Relaxed structures from a DFT study of Al on Ga's site at the threading edge (a-type) dislocation in GaN (P63mc)

They can include metastable forms and reference structures, such as a clean host or a free molecule. Learned potentials proposed many of the starting structures, and made any amorphous part.

The defect in the dipole's cell (AlGa339N340), relaxed in r2SCAN:
680
Lattice="27.1054 0 -0.0001 1.511 27.6512 -0.0001 0 0 10.3674" pbc="T T T"
Ga 19.521 1.552 -0.001
Ga 12.821 1.768 -0.001
Ga 26.246 1.752 -0.001
Ga 2.554 1.933 -0.001
Ga 9.427 1.945 -0.001
Ga 4.121 4.734 0.001
Ga 7.867 4.752 0.001
Ga 17.974 9.809 0.002
Ga 21.074 9.774 0.002
Ga 14.911 9.946 0.001
Ga 24.165 9.851 0.002
Ga 27.195 10.046 0.001
Ga 11.896 10.133 0.001
Ga 19.519 12.545 0.003
Ga 22.58 12.567 0.003
Ga 16.497 12.696 0.001
Ga 25.588 12.766 0.001
Ga 13.502 12.899 0.001
Ga 1.444 13.059 -0.001
Ga 10.527 13.126 0.001
Ga 4.452 13.267 0
Ga 7.514 13.288 0
Ga 21.038 15.259 0.001
Ga 18.054 15.425 0.001
Ga 24.019 15.467 0.001
Ga 15.081 15.668 0.001
Ga 26.979 15.77 0.001
Ga 12.082 15.866 0.003
Ga 2.894 15.975 0.003
Ga 9.047 16.016 0.003
Ga 5.969 16.057 0.002
Ga 16.738 18.421 0.005
Ga 25.323 18.481 0.005
Ga 13.704 18.608 0.004
Ga 1.268 18.685 0.004
Ga 10.626 18.748 0.004
Ga 4.376 18.796 0.003
Ga 7.507 18.816 0.003
Ga 18.861 21.12 0.001
Ga 23.198 21.141 0
Ga 15.581 21.288 -0.001
Ga 26.494 21.334 -0.001
Ga 12.343 21.448 0
Ga 2.651 21.489 0
Ga 9.119 21.542 0
Ga 5.891 21.557 0
Al 21.031 23.706 -0.001
Ga 17.539 23.895 0.004
Ga 24.531 23.912 0.004
Ga 14.149 24.076 0
Ga 27.942 24.1 0
Ga 4.194 24.242 -0.001
Ga 10.811 24.226 -0.001
Ga 7.506 24.283 -0.001
Ga 15.944 26.66 0.001
Ga 26.136 26.663 0.001
Ga 2.44 26.841 0
Ga 12.556 26.837 0
N 17.977 9.817 1.947
N 21.078 9.78 1.946
N 24.17 9.859 1.945
N 14.906 9.957 1.948
N 11.878 10.147 1.946
N 27.211 10.055 1.944
N 3.035 10.377 1.925
N 8.943 10.42 1.925
N 5.988 10.652 1.901
N 19.526 12.562 1.938
N 22.573 12.583 1.937
N 16.503 12.707 1.943
N 25.582 12.777 1.94
N 13.509 12.919 1.946
N 1.435 13.069 1.938
N 10.533 13.138 1.94
N 4.438 13.295 1.931
N 7.526 13.316 1.931
N 21.037 15.294 1.921
N 18.047 15.431 1.933
N 24.022 15.473 1.932
N 15.084 15.688 1.945
N 26.973 15.785 1.942
N 12.088 15.882 1.944
N 2.886 15.992 1.941
N 9.058 16.033 1.942
N 5.97 16.07 1.941
N 19.573 18.11 1.911
N 22.487 18.127 1.911
N 16.694 18.443 1.942
N 25.363 18.5 1.94
N 13.686 18.623 1.946
N 1.284 18.697 1.944
N 4.382 18.802 1.946
N 7.51 18.822 1.947
N 10.624 18.759 1.947
N 18.591 21.157 1.929
N 23.462 21.177 1.929
N 15.494 21.301 1.95
N 26.577 21.342 1.949
N 21.031 23.645 1.927
N 19.521 1.532 1.964
N 16.193 1.588 1.965
N 22.856 1.574 1.965
N 12.819 1.746 1.964
N 26.249 1.725 1.964
N 2.559 1.909 1.967
N 9.422 1.924 1.967
N 5.995 2.086 1.974
N 17.881 4.279 1.96
N 21.164 4.265 1.96
N 24.472 4.335 1.961
N 14.587 4.372 1.961
N 0.73 4.495 1.963
N 11.243 4.535 1.964
N 4.167 4.707 1.972
N 7.818 4.726 1.973
N 19.524 7.011 1.954
N 22.733 7.031 1.954
N 16.323 7.076 1.955
N 25.955 7.144 1.955
N 13.121 7.214 1.956
N 2.092 7.361 1.953
N 9.892 7.414 1.954
N 5.211 7.797 1.952
N 6.78 7.808 1.952
N 12.317 21.448 1.953
N 2.676 21.483 1.952
N 9.115 21.537 1.954
N 5.898 21.551 1.954
N 17.516 23.886 1.967
N 24.554 23.9 1.967
N 14.139 24.062 1.961
N 27.953 24.08 1.961
N 4.197 24.222 1.961
N 10.81 24.21 1.961
N 7.507 24.268 1.961
N 19.351 26.462 1.969
N 22.713 26.461 1.969
N 15.942 26.637 1.966
N 26.139 26.636 1.966
N 2.441 26.812 1.964
N 12.556 26.814 1.964
N 5.83 26.966 1.966
N 9.18 26.967 1.966
Ga 19.915 19.935 2.495
Ga 22.141 19.951 2.495
Ga 17.851 0.673 2.591
Ga 21.191 0.671 2.591
Ga 14.473 0.827 2.592
Ga 24.584 0.823 2.592
Ga 0.887 0.999 2.593
Ga 11.086 1.003 2.593
Ga 4.307 1.17 2.591
Ga 7.681 1.172 2.591
Ga 16.218 3.438 2.591
Ga 19.52 3.381 2.592
Ga 22.83 3.422 2.591
Ga 12.882 3.588 2.592
Ga 26.185 3.564 2.592
Ga 2.482 3.75 2.596
Ga 9.499 3.769 2.596
Ga 5.995 3.966 2.597
Ga 17.908 6.123 2.592
Ga 21.135 6.108 2.592
Ga 14.686 6.217 2.592
Ga 24.373 6.176 2.592
Ga 0.529 6.332 2.591
Ga 11.449 6.378 2.591
Ga 3.818 6.531 2.592
Ga 8.175 6.554 2.593
Ga 19.519 8.849 2.595
Ga 16.401 8.918 2.596
Ga 22.65 8.869 2.595
Ga 25.757 8.981 2.596
Ga 13.324 9.059 2.596
Ga 1.7 9.187 2.597
Ga 10.291 9.248 2.597
Ga 4.611 9.554 2.59
Ga 7.378 9.571 2.59
Ga 17.979 11.65 2.595
Ga 21.057 11.609 2.594
Ga 24.132 11.691 2.595
Ga 14.945 11.801 2.595
Ga 27.152 11.897 2.593
Ga 11.946 11.999 2.593
Ga 3.007 12.198 2.592
Ga 8.973 12.242 2.593
Ga 5.988 12.407 2.592
Ga 19.512 14.378 2.592
Ga 22.575 14.399 2.592
Ga 16.499 14.54 2.592
Ga 25.582 14.607 2.591
Ga 13.525 14.767 2.592
Ga 1.437 14.9 2.593
Ga 10.53 14.97 2.593
Ga 4.446 15.099 2.595
Ga 7.507 15.121 2.595
Ga 21.036 17.09 2.576
Ga 18.058 17.249 2.588
Ga 24.014 17.29 2.588
Ga 15.132 17.534 2.593
Ga 26.936 17.62 2.593
Ga 12.116 17.72 2.593
Ga 2.86 17.814 2.594
Ga 5.952 17.891 2.593
Ga 9.053 17.857 2.594
Ga 16.986 20.265 2.588
Ga 25.078 20.315 2.588
Ga 13.861 20.455 2.587
Ga 28.22 20.519 2.588
Ga 4.306 20.629 2.59
Ga 10.693 20.589 2.589
Ga 7.504 20.651 2.59
Ga 19.167 22.916 2.583
Ga 22.896 22.935 2.582
Ga 15.766 23.12 2.585
Ga 26.313 23.157 2.586
Ga 2.559 23.311 2.588
Ga 12.436 23.279 2.588
Ga 5.864 23.384 2.589
Ga 9.145 23.372 2.589
Ga 21.032 25.538 2.579
Ga 17.601 25.719 2.591
Ga 24.47 25.731 2.591
Ga 14.208 25.896 2.591
Ga 27.883 25.911 2.591
Ga 4.166 26.062 2.59
Ga 7.506 26.111 2.59
Ga 10.838 26.052 2.59
N 17.912 6.128 4.546
N 21.128 6.114 4.546
N 14.71 6.217 4.545
N 24.348 6.181 4.544
N 0.447 6.323 4.541
N 11.534 6.365 4.542
N 3.561 6.49 4.522
N 8.437 6.511 4.522
N 19.516 8.843 4.539
N 16.403 8.907 4.539
N 22.644 8.863 4.538
N 13.341 9.043 4.538
N 25.742 8.969 4.536
N 1.662 9.167 4.532
N 10.333 9.224 4.534
N 4.539 9.539 4.502
N 7.454 9.556 4.503
N 17.968 11.633 4.534
N 21.057 11.595 4.533
N 24.14 11.674 4.533
N 14.938 11.784 4.536
N 27.158 11.881 4.534
N 11.943 11.979 4.537
N 3.004 12.193 4.524
N 8.979 12.235 4.525
N 5.989 12.372 4.513
N 19.5 14.35 4.523
N 22.588 14.371 4.523
N 16.494 14.528 4.531
N 25.591 14.597 4.53
N 13.518 14.748 4.537
N 1.444 14.889 4.532
N 10.523 14.959 4.534
N 4.453 15.083 4.529
N 7.5 15.104 4.53
N 21.038 17.014 4.493
N 18.084 17.246 4.517
N 23.991 17.288 4.517
N 15.15 17.519 4.538
N 26.92 17.611 4.536
N 12.121 17.709 4.54
N 2.855 17.806 4.537
N 9.05 17.848 4.539
N 5.949 17.885 4.538
N 20.247 19.858 4.545
N 21.816 19.869 4.545
N 17.137 20.253 4.546
N 24.931 20.305 4.545
N 13.907 20.452 4.548
N 28.175 20.521 4.547
N 4.292 20.634 4.546
N 10.705 20.59 4.547
N 7.502 20.655 4.546
N 17.847 0.696 4.559
N 21.195 0.697 4.559
N 14.473 0.85 4.556
N 24.583 0.851 4.556
N 0.885 1.028 4.557
N 11.086 1.027 4.558
N 4.312 1.203 4.562
N 7.676 1.203 4.562
N 19.519 3.397 4.553
N 22.828 3.442 4.553
N 16.218 3.454 4.553
N 12.889 3.602 4.553
N 26.176 3.584 4.553
N 2.469 3.765 4.561
N 9.513 3.779 4.561
N 5.995 4.026 4.573
N 19.213 22.94 4.558
N 22.854 22.959 4.557
N 15.787 23.13 4.556
N 26.293 23.171 4.555
N 2.552 23.33 4.552
N 12.442 23.293 4.553
N 5.861 23.4 4.551
N 9.145 23.386 4.551
N 21.032 25.575 4.559
N 17.606 25.74 4.56
N 24.465 25.755 4.559
N 14.209 25.918 4.556
N 27.88 25.939 4.556
N 4.168 26.09 4.556
N 7.505 26.133 4.555
N 10.835 26.076 4.556
Ga 4.884 7.715 5.086
Ga 7.111 7.731 5.087
Ga 16.19 1.612 5.182
Ga 19.52 1.554 5.182
Ga 22.858 1.602 5.183
Ga 12.821 1.768 5.183
Ga 26.246 1.753 5.183
Ga 2.554 1.933 5.183
Ga 9.427 1.945 5.183
Ga 5.995 2.12 5.18
Ga 17.882 4.293 5.181
Ga 21.162 4.281 5.182
Ga 14.593 4.386 5.18
Ga 24.465 4.353 5.18
Ga 0.71 4.508 5.178
Ga 11.263 4.545 5.177
Ga 4.121 4.734 5.184
Ga 7.867 4.752 5.185
Ga 19.522 7.014 5.182
Ga 22.72 7.036 5.182
Ga 16.334 7.077 5.181
Ga 25.91 7.146 5.18
Ga 13.167 7.211 5.179
Ga 1.946 7.352 5.18
Ga 10.043 7.402 5.18
Ga 17.974 9.809 5.186
Ga 21.074 9.774 5.185
Ga 14.911 9.946 5.185
Ga 24.165 9.851 5.186
Ga 27.195 10.046 5.185
Ga 11.896 10.133 5.185
Ga 3.012 10.376 5.18
Ga 8.969 10.417 5.18
Ga 5.99 10.575 5.168
Ga 19.519 12.545 5.186
Ga 22.58 12.566 5.187
Ga 16.497 12.696 5.185
Ga 25.589 12.766 5.185
Ga 13.502 12.899 5.184
Ga 1.444 13.059 5.183
Ga 10.527 13.126 5.184
Ga 4.452 13.267 5.183
Ga 7.514 13.288 5.184
Ga 21.038 15.258 5.184
Ga 18.054 15.424 5.184
Ga 24.019 15.467 5.185
Ga 15.081 15.667 5.185
Ga 26.979 15.769 5.185
Ga 12.082 15.866 5.186
Ga 2.895 15.975 5.186
Ga 9.047 16.016 5.187
Ga 5.969 16.057 5.186
Ga 19.649 18.095 5.181
Ga 22.416 18.111 5.182
Ga 16.736 18.419 5.189
Ga 25.325 18.479 5.189
Ga 13.704 18.608 5.188
Ga 1.268 18.685 5.188
Ga 10.625 18.748 5.187
Ga 4.376 18.796 5.187
Ga 7.507 18.816 5.187
Ga 18.854 21.115 5.185
Ga 23.206 21.137 5.184
Ga 15.579 21.288 5.183
Ga 26.496 21.334 5.183
Ga 12.342 21.448 5.183
Ga 2.651 21.488 5.184
Ga 9.119 21.542 5.184
Ga 5.891 21.557 5.184
Ga 21.032 23.699 5.188
Ga 17.532 23.895 5.188
Ga 24.539 23.913 5.188
Ga 14.147 24.076 5.184
Ga 27.944 24.1 5.184
Ga 4.195 24.242 5.183
Ga 10.81 24.226 5.183
Ga 7.506 24.284 5.183
Ga 19.349 26.491 5.182
Ga 22.716 26.493 5.182
Ga 15.943 26.661 5.185
Ga 26.137 26.664 5.185
Ga 2.44 26.841 5.184
Ga 12.555 26.837 5.184
Ga 5.834 26.992 5.182
Ga 9.176 26.991 5.182
N 19.521 1.532 7.147
N 16.194 1.587 7.149
N 22.856 1.574 7.149
N 12.819 1.746 7.148
N 26.249 1.725 7.148
N 17.881 4.279 7.143
N 21.164 4.265 7.143
N 24.472 4.335 7.144
N 14.587 4.372 7.145
N 0.73 4.494 7.147
N 11.243 4.535 7.148
N 19.524 7.01 7.138
N 22.733 7.031 7.138
N 16.323 7.076 7.139
N 25.955 7.144 7.139
N 13.121 7.214 7.14
N 2.092 7.361 7.136
N 9.892 7.414 7.137
N 5.212 7.797 7.135
N 6.781 7.808 7.136
N 17.977 9.817 7.131
N 21.077 9.78 7.13
N 24.17 9.859 7.129
N 14.906 9.957 7.132
N 11.878 10.147 7.13
N 27.211 10.055 7.127
N 3.035 10.377 7.108
N 8.943 10.42 7.109
N 5.988 10.652 7.085
N 19.526 12.562 7.122
N 22.573 12.583 7.121
N 16.503 12.707 7.126
N 25.582 12.776 7.124
N 13.509 12.919 7.129
N 1.435 13.069 7.122
N 10.533 13.138 7.123
N 4.438 13.295 7.114
N 7.526 13.316 7.115
N 21.037 15.294 7.105
N 18.047 15.431 7.117
N 24.022 15.473 7.116
N 15.084 15.688 7.129
N 26.973 15.785 7.126
N 12.088 15.882 7.128
N 2.886 15.992 7.124
N 9.058 16.033 7.126
N 5.97 16.07 7.125
N 19.573 18.109 7.094
N 22.487 18.126 7.094
N 16.694 18.443 7.126
N 25.363 18.499 7.124
N 13.686 18.623 7.13
N 1.284 18.697 7.128
N 4.382 18.802 7.13
N 7.51 18.822 7.131
N 10.624 18.759 7.131
N 18.592 21.159 7.117
N 23.462 21.179 7.116
N 15.494 21.301 7.133
N 26.577 21.342 7.133
N 12.318 21.448 7.136
N 2.676 21.483 7.136
N 9.115 21.537 7.138
N 5.898 21.551 7.137
N 14.14 24.062 7.145
N 27.952 24.08 7.145
N 4.197 24.222 7.144
N 10.81 24.21 7.144
N 7.507 24.268 7.144
N 15.942 26.637 7.149
N 26.138 26.635 7.149
N 2.441 26.812 7.148
N 12.556 26.814 7.148
N 5.83 26.966 7.15
N 2.559 1.909 7.151
N 9.422 1.924 7.151
N 5.995 2.086 7.158
N 4.167 4.707 7.156
N 7.818 4.726 7.157
N 21.03 23.639 7.163
N 17.519 23.884 7.155
N 24.551 23.898 7.154
N 19.354 26.46 7.155
N 22.71 26.459 7.155
N 9.18 26.967 7.15
Ga 19.916 19.934 7.678
Ga 22.142 19.95 7.678
Ga 17.852 0.673 7.774
Ga 21.191 0.671 7.775
Ga 14.473 0.826 7.776
Ga 24.584 0.823 7.776
Ga 0.887 0.999 7.777
Ga 11.086 1.003 7.777
Ga 4.307 1.17 7.774
Ga 7.681 1.172 7.774
Ga 16.218 3.438 7.775
Ga 19.52 3.381 7.775
Ga 22.83 3.422 7.775
Ga 12.882 3.588 7.776
Ga 26.185 3.564 7.776
Ga 2.482 3.75 7.78
Ga 9.499 3.769 7.78
Ga 5.995 3.966 7.781
Ga 17.908 6.123 7.776
Ga 21.135 6.108 7.776
Ga 14.686 6.217 7.776
Ga 24.373 6.176 7.775
Ga 0.529 6.332 7.775
Ga 11.449 6.378 7.775
Ga 3.818 6.531 7.776
Ga 8.175 6.554 7.777
Ga 19.519 8.849 7.778
Ga 16.401 8.918 7.779
Ga 22.65 8.869 7.779
Ga 25.757 8.981 7.78
Ga 13.324 9.058 7.78
Ga 1.7 9.187 7.781
Ga 10.291 9.248 7.781
Ga 4.611 9.554 7.774
Ga 7.378 9.571 7.773
Ga 17.979 11.65 7.779
Ga 21.057 11.609 7.778
Ga 24.132 11.691 7.778
Ga 14.945 11.801 7.778
Ga 27.152 11.897 7.777
Ga 11.946 11.999 7.777
Ga 3.007 12.198 7.776
Ga 8.973 12.242 7.776
Ga 5.988 12.407 7.776
Ga 19.512 14.378 7.775
Ga 22.575 14.399 7.775
Ga 16.499 14.54 7.776
Ga 25.582 14.607 7.775
Ga 13.525 14.767 7.776
Ga 1.437 14.9 7.776
Ga 10.53 14.97 7.777
Ga 4.446 15.099 7.778
Ga 7.507 15.121 7.778
Ga 21.036 17.09 7.76
Ga 18.058 17.249 7.771
Ga 24.014 17.289 7.772
Ga 15.132 17.534 7.776
Ga 26.936 17.62 7.777
Ga 12.116 17.72 7.776
Ga 2.86 17.814 7.778
Ga 5.952 17.891 7.777
Ga 9.053 17.857 7.777
Ga 16.986 20.266 7.772
Ga 25.078 20.315 7.772
Ga 13.861 20.455 7.771
Ga 28.22 20.519 7.772
Ga 4.306 20.629 7.774
Ga 10.693 20.589 7.773
Ga 7.504 20.651 7.774
Ga 19.166 22.915 7.786
Ga 22.899 22.932 7.785
Ga 15.767 23.12 7.769
Ga 26.313 23.156 7.77
Ga 2.559 23.311 7.772
Ga 12.436 23.279 7.771
Ga 5.864 23.384 7.773
Ga 9.145 23.372 7.773
Ga 21.031 25.541 7.781
Ga 17.602 25.719 7.774
Ga 24.469 25.73 7.775
Ga 14.208 25.896 7.774
Ga 27.883 25.911 7.775
Ga 4.166 26.062 7.774
Ga 7.506 26.111 7.774
Ga 10.838 26.052 7.774
N 17.849 0.692 9.742
N 21.193 0.692 9.742
N 14.473 0.849 9.74
N 24.582 0.85 9.74
N 0.885 1.028 9.741
N 11.087 1.027 9.741
N 4.312 1.203 9.746
N 7.676 1.203 9.746
N 19.519 3.395 9.737
N 22.827 3.44 9.736
N 16.219 3.452 9.737
N 12.89 3.602 9.737
N 26.176 3.583 9.737
N 2.469 3.765 9.744
N 9.513 3.779 9.745
N 17.912 6.127 9.73
N 21.128 6.113 9.729
N 14.71 6.216 9.729
N 24.348 6.181 9.728
N 0.447 6.323 9.725
N 11.534 6.364 9.726
N 3.561 6.49 9.705
N 8.438 6.511 9.706
N 19.516 8.843 9.723
N 16.403 8.907 9.723
N 22.644 8.863 9.722
N 13.341 9.042 9.722
N 25.741 8.969 9.72
N 1.662 9.167 9.716
N 10.333 9.224 9.717
N 4.539 9.539 9.686
N 7.454 9.556 9.687
N 17.968 11.633 9.718
N 21.057 11.595 9.717
N 24.14 11.674 9.716
N 14.939 11.784 9.72
N 27.158 11.881 9.717
N 11.943 11.979 9.721
N 3.004 12.193 9.708
N 8.979 12.235 9.709
N 5.989 12.372 9.696
N 19.5 14.35 9.707
N 22.588 14.371 9.706
N 16.494 14.528 9.715
N 25.59 14.597 9.714
N 13.518 14.748 9.721
N 1.444 14.89 9.716
N 10.523 14.959 9.718
N 4.453 15.083 9.713
N 7.5 15.104 9.713
N 21.038 17.015 9.677
N 18.084 17.246 9.701
N 23.991 17.288 9.7
N 15.151 17.52 9.722
N 26.919 17.612 9.72
N 12.121 17.709 9.724
N 2.855 17.806 9.721
N 9.05 17.849 9.722
N 5.948 17.885 9.721
N 20.247 19.858 9.727
N 21.815 19.868 9.727
N 17.141 20.256 9.729
N 24.927 20.309 9.728
N 13.909 20.452 9.732
N 28.174 20.521 9.73
N 4.292 20.634 9.73
N 10.705 20.59 9.73
N 7.502 20.655 9.729
N 15.792 23.13 9.74
N 26.288 23.17 9.739
N 2.551 23.33 9.736
N 12.443 23.293 9.737
N 5.861 23.4 9.735
N 9.146 23.386 9.735
N 17.607 25.738 9.742
N 24.463 25.753 9.742
N 14.21 25.918 9.74
N 27.88 25.938 9.74
N 4.168 26.09 9.74
N 7.505 26.133 9.739
N 10.835 26.076 9.74
N 5.995 4.026 9.757
N 19.256 22.955 9.765
N 22.812 22.974 9.764
N 21.032 25.536 9.764
Ga 4.884 7.715 10.27
Ga 7.111 7.731 10.271
Ga 16.191 1.61 10.366
Ga 22.857 1.599 10.366
Ga 5.995 2.12 10.364
Ga 17.882 4.293 10.365
Ga 21.162 4.28 10.365
Ga 14.593 4.385 10.363
Ga 24.464 4.352 10.364
Ga 0.71 4.508 10.362
Ga 11.264 4.545 10.361
Ga 19.522 7.014 10.366
Ga 22.719 7.036 10.365
Ga 16.334 7.076 10.365
Ga 25.91 7.146 10.363
Ga 13.167 7.211 10.363
Ga 1.945 7.352 10.364
Ga 10.043 7.402 10.364
Ga 3.012 10.376 10.363
Ga 8.969 10.417 10.364
Ga 5.99 10.575 10.352
Ga 19.649 18.096 10.365
Ga 22.416 18.112 10.366
Ga 19.351 26.486 10.366
Ga 22.712 26.486 10.365
Ga 5.834 26.992 10.366
Ga 9.176 26.99 10.366
